Relaxed structures from a DFT study of O at the Σ3 (111)[1-10] symmetric tilt grain boundary (coherent twin) in fcc Cu

They can include metastable forms and reference structures, such as a clean host or a free molecule. Learned potentials proposed many of the starting structures, and made any amorphous part.

A bicrystal and its third vector (Cu144O), relaxed in r2SCAN:
145
Lattice="7.5851 -4.3793 0.0001 7.5851 4.3793 0 0.0001 -0.0001 24.8566" pbc="T T T"
Cu 5.043 -2.18 0.001
Cu 7.572 -2.183 -0.002
Cu 10.1 -2.183 -0.002
Cu 1.251 0.008 -0.002
Cu 3.779 0.008 0
Cu 6.306 0.007 0.001
Cu 8.836 0.007 0
Cu 11.367 0.007 0
Cu 13.894 0.008 0
Cu 5.045 2.199 0.001
Cu 7.573 2.196 0
Cu 10.099 2.196 0.001
Cu 6.307 -2.91 2.065
Cu 8.836 -2.912 2.062
Cu 2.514 -0.723 2.065
Cu 5.041 -0.72 2.069
Cu 7.57 -0.723 2.065
Cu 10.102 -0.723 2.065
Cu 12.631 -0.721 2.069
Cu 3.779 1.469 2.065
Cu 6.308 1.467 2.069
Cu 8.836 1.464 2.069
Cu 11.364 1.467 2.069
Cu 7.573 3.656 2.065
Cu 7.572 -3.641 4.121
Cu 3.776 -1.452 4.13
Cu 8.835 -1.452 4.121
Cu 6.303 -1.45 4.128
Cu 11.368 -1.45 4.128
Cu 2.514 0.738 4.121
Cu 5.041 0.74 4.13
Cu 7.569 0.735 4.13
Cu 10.101 0.735 4.13
Cu 12.629 0.74 4.13
Cu 6.31 2.927 4.13
Cu 8.835 2.923 4.129
Cu 5.037 -2.177 6.194
Cu 7.567 -2.179 6.179
Cu 10.103 -2.179 6.179
Cu 1.25 0.004 6.179
Cu 3.776 0.009 6.19
Cu 6.3 0.01 6.194
Cu 8.835 0.006 6.19
Cu 11.37 0.01 6.194
Cu 13.893 0.009 6.19
Cu 5.047 2.202 6.194
Cu 7.572 2.191 6.194
Cu 10.098 2.191 6.194
Cu 6.293 -2.902 8.245
Cu 8.835 -2.911 8.226
Cu 2.512 -0.738 8.245
Cu 7.555 -0.715 8.245
Cu 10.114 -0.715 8.245
Cu 3.791 1.478 8.245
Cu 7.572 3.642 8.245
Cu 5.035 -0.718 8.265
Cu 12.634 -0.718 8.265
Cu 6.306 1.468 8.263
Cu 8.834 1.46 8.265
Cu 11.363 1.468 8.263
Cu 7.475 -3.696 10.244
Cu 8.834 -1.341 10.244
Cu 2.609 0.683 10.244
Cu 3.781 -1.465 10.345
Cu 6.285 -1.439 10.342
Cu 11.384 -1.439 10.342
Cu 5.055 0.742 10.346
Cu 7.56 0.748 10.346
Cu 10.109 0.748 10.345
Cu 12.614 0.742 10.346
Cu 6.303 2.915 10.346
Cu 8.834 2.904 10.342
O 8.835 -2.911 11.452
Cu 5.014 -2.174 12.44
Cu 3.791 0.001 12.446
Cu 6.286 0.029 12.44
Cu 8.835 0.024 12.446
Cu 11.383 0.029 12.44
Cu 13.878 0.001 12.446
Cu 5.07 2.205 12.44
Cu 7.563 2.17 12.44
Cu 10.106 2.171 12.44
Cu 7.442 -2.108 12.566
Cu 10.227 -2.107 12.566
Cu 1.249 -0.139 12.566
Cu 3.762 -1.448 14.526
Cu 7.566 0.722 14.526
Cu 10.104 0.722 14.526
Cu 5.031 0.75 14.526
Cu 12.639 0.75 14.526
Cu 6.323 2.931 14.526
Cu 7.567 -3.644 14.567
Cu 6.278 -1.435 14.56
Cu 8.835 -1.447 14.567
Cu 11.392 -1.435 14.56
Cu 2.518 0.736 14.567
Cu 8.835 2.895 14.56
Cu 6.304 -2.907 16.614
Cu 8.835 -2.912 16.621
Cu 2.512 -0.727 16.614
Cu 5.033 -0.716 16.596
Cu 7.566 -0.722 16.614
Cu 10.105 -0.722 16.614
Cu 12.638 -0.716 16.596
Cu 3.781 1.472 16.614
Cu 6.307 1.468 16.587
Cu 8.835 1.456 16.596
Cu 11.364 1.468 16.587
Cu 7.574 3.652 16.614
Cu 5.039 -2.18 18.663
Cu 7.57 -2.181 18.676
Cu 10.101 -2.181 18.676
Cu 1.251 0.006 18.676
Cu 3.779 0.008 18.668
Cu 6.304 0.01 18.663
Cu 8.836 0.007 18.668
Cu 11.368 0.01 18.663
Cu 13.893 0.008 18.668
Cu 5.047 2.199 18.663
Cu 7.571 2.193 18.663
Cu 10.1 2.193 18.663
Cu 7.571 -3.643 20.732
Cu 3.778 -1.453 20.728
Cu 6.306 -1.451 20.729
Cu 8.836 -1.45 20.732
Cu 11.367 -1.451 20.729
Cu 2.517 0.736 20.733
Cu 5.043 0.739 20.728
Cu 7.571 0.736 20.728
Cu 10.102 0.736 20.728
Cu 12.629 0.739 20.728
Cu 6.31 2.926 20.728
Cu 8.836 2.925 20.729
Cu 6.308 -2.911 22.791
Cu 8.837 -2.912 22.79
Cu 2.515 -0.723 22.791
Cu 5.043 -0.722 22.789
Cu 7.572 -0.723 22.791
Cu 10.102 -0.723 22.792
Cu 12.631 -0.722 22.789
Cu 3.78 1.468 22.792
Cu 6.308 1.467 22.79
Cu 8.837 1.466 22.789
Cu 11.365 1.467 22.79
Cu 7.573 3.656 22.791

A bicrystal and its third vector (Cu72O), relaxed in r2SCAN:
73
Lattice="5.0567 4.3793 0.0001 -2.5284 4.3793 0.0011 -0.0033 0.0044 24.9775" pbc="T T T"
Cu 1.256 1.466 2.061
Cu -0.009 3.656 2.065
Cu 2.52 3.655 2.06
Cu 1.254 5.845 2.061
Cu 3.784 5.845 2.058
Cu 2.517 8.034 2.058
Cu -0.005 0.736 4.119
Cu -1.272 2.925 4.12
Cu 1.261 2.926 4.122
Cu -0.004 5.116 4.127
Cu 2.523 5.116 4.119
Cu 1.259 7.305 4.126
Cu 0 2.196 6.176
Cu 2.531 2.195 6.19
Cu -1.266 4.379 6.184
Cu 1.268 4.384 6.187
Cu 3.793 4.386 6.185
Cu 2.527 6.57 6.188
Cu 1.266 1.463 8.23
Cu -0.005 3.648 8.239
Cu 2.547 3.659 8.256
Cu 1.274 5.847 8.255
Cu 3.789 5.85 8.251
Cu 2.531 8.02 8.255
Cu -0.089 0.681 10.262
Cu 1.279 3.006 10.26
Cu 0.078 5.078 10.264
Cu -1.277 2.911 10.372
Cu 2.534 5.121 10.383
Cu 1.277 7.296 10.377
O 1.258 1.46 11.496
Cu 1.262 4.39 12.519
Cu 3.772 4.392 12.511
Cu 2.51 6.557 12.501
Cu 0.101 6.639 12.644
Cu -0.113 2.228 12.654
Cu -1.302 4.273 12.66
Cu 2.521 5.112 14.609
Cu 1.274 7.319 14.645
Cu -0.014 0.734 14.678
Cu -1.278 2.917 14.68
Cu 1.26 2.936 14.657
Cu 0.005 5.113 14.655
Cu 1.261 1.469 16.715
Cu -0.006 3.659 16.726
Cu 2.523 3.661 16.709
Cu 1.265 5.85 16.703
Cu 3.777 5.845 16.717
Cu 2.52 8.034 16.725
Cu -0.011 2.2 18.777
Cu 2.521 2.202 18.774
Cu -1.277 4.393 18.784
Cu 1.256 4.394 18.775
Cu 3.782 4.393 18.779
Cu 2.518 6.581 18.786
Cu -0.014 0.743 20.846
Cu -1.277 2.933 20.843
Cu 1.251 2.933 20.836
Cu -0.014 5.122 20.842
Cu 2.516 5.122 20.842
Cu 1.25 7.312 20.845
Cu 1.248 1.477 22.902
Cu -0.016 3.666 22.903
Cu 2.51 3.665 22.902
Cu 1.248 5.855 22.903
Cu 3.774 5.857 22.906
Cu 2.512 8.045 22.904
Cu -0.013 2.203 24.972
Cu 2.514 2.202 24.97
Cu -1.278 4.392 24.972
Cu 1.25 4.39 24.973
Cu 3.778 4.392 24.967
Cu 2.512 6.581 24.971

A bicrystal and its third vector (Cu72), relaxed in r2SCAN:
72
Lattice="5.0567 4.3793 0 -2.5284 4.3793 0 0 0 24.7612" pbc="T T T"
Cu -0.001 2.191 0
Cu 2.528 2.191 0
Cu -1.265 4.381 0
Cu 1.264 4.381 0
Cu 3.792 4.381 0
Cu 2.528 6.57 0
Cu 1.262 1.461 2.067
Cu -0.003 3.651 2.067
Cu 2.526 3.651 2.067
Cu 1.262 5.841 2.067
Cu 3.79 5.841 2.067
Cu 2.526 8.03 2.067
Cu -0.001 0.731 4.128
Cu -1.265 2.92 4.128
Cu 1.263 2.92 4.128
Cu -0.001 5.11 4.128
Cu 2.527 5.11 4.128
Cu 1.263 7.3 4.128
Cu 0 2.19 6.19
Cu 2.528 2.19 6.19
Cu -1.264 4.379 6.19
Cu 1.264 4.379 6.19
Cu 3.793 4.379 6.19
Cu 2.528 6.569 6.19
Cu 1.265 1.459 8.253
Cu 0.001 3.649 8.253
Cu 2.529 3.649 8.253
Cu 1.265 5.838 8.253
Cu 3.793 5.838 8.253
Cu 2.529 8.028 8.253
Cu 0.003 0.728 10.314
Cu -1.262 2.918 10.314
Cu 1.267 2.918 10.314
Cu 0.003 5.108 10.314
Cu 2.531 5.108 10.314
Cu 1.267 7.297 10.314
Cu 0.001 2.188 12.381
Cu -1.264 4.378 12.381
Cu 1.265 4.378 12.381
Cu 3.793 4.378 12.381
Cu 0.001 6.568 12.381
Cu 2.529 6.568 12.381
Cu 0.003 0.728 14.447
Cu -1.262 2.918 14.447
Cu 1.267 2.918 14.447
Cu 0.003 5.108 14.447
Cu 2.531 5.108 14.447
Cu 1.267 7.297 14.447
Cu 1.265 1.459 16.508
Cu 0.001 3.649 16.508
Cu 2.529 3.649 16.508
Cu 1.265 5.838 16.508
Cu 3.793 5.838 16.508
Cu 2.529 8.028 16.508
Cu 0 2.19 18.571
Cu 2.528 2.19 18.571
Cu -1.264 4.379 18.571
Cu 1.264 4.379 18.571
Cu 3.793 4.379 18.571
Cu 2.528 6.569 18.571
Cu -0.001 0.731 20.633
Cu -1.265 2.92 20.633
Cu 1.263 2.92 20.633
Cu -0.001 5.11 20.633
Cu 2.527 5.11 20.633
Cu 1.263 7.3 20.633
Cu 1.262 1.461 22.694
Cu -0.003 3.651 22.694
Cu 2.526 3.651 22.694
Cu 1.262 5.841 22.694
Cu 3.79 5.841 22.694
Cu 2.526 8.03 22.694

A bicrystal and its third vector (Cu36O), relaxed in r2SCAN:
37
Lattice="3.7926 2.1896 0 -3.7926 2.1896 0 -0.0001 -0.0002 25.3108" pbc="T T T"
Cu -1.275 1.467 2.045
Cu 1.254 1.467 2.047
Cu -0.011 3.657 2.045
Cu -0.01 0.737 4.106
Cu -1.274 2.927 4.106
Cu 1.254 2.927 4.106
Cu -2.538 2.195 6.17
Cu -0.01 2.197 6.17
Cu 2.52 2.197 6.17
Cu -1.273 1.466 8.238
Cu 1.256 1.466 8.22
Cu -0.009 3.656 8.238
Cu -0.048 0.713 10.288
Cu -1.231 2.902 10.289
Cu 1.257 2.973 10.288
O 1.256 1.466 11.636
Cu -2.537 2.127 12.923
Cu -0.068 2.23 12.923
Cu 2.579 2.23 12.923
Cu -0.016 0.733 14.973
Cu -1.268 2.923 14.972
Cu 1.254 2.934 14.972
Cu -1.275 1.467 17.045
Cu 1.254 1.467 17.018
Cu -0.01 3.656 17.045
Cu -2.539 2.199 19.099
Cu -0.009 2.196 19.1
Cu 2.515 2.196 19.1
Cu -0.014 0.736 21.161
Cu -1.272 2.925 21.161
Cu 1.253 2.93 21.161
Cu -1.275 1.467 23.226
Cu 1.253 1.467 23.22
Cu -0.011 3.657 23.226
Cu -2.539 2.199 25.289
Cu -0.009 2.196 25.289
Cu 2.516 2.197 25.289
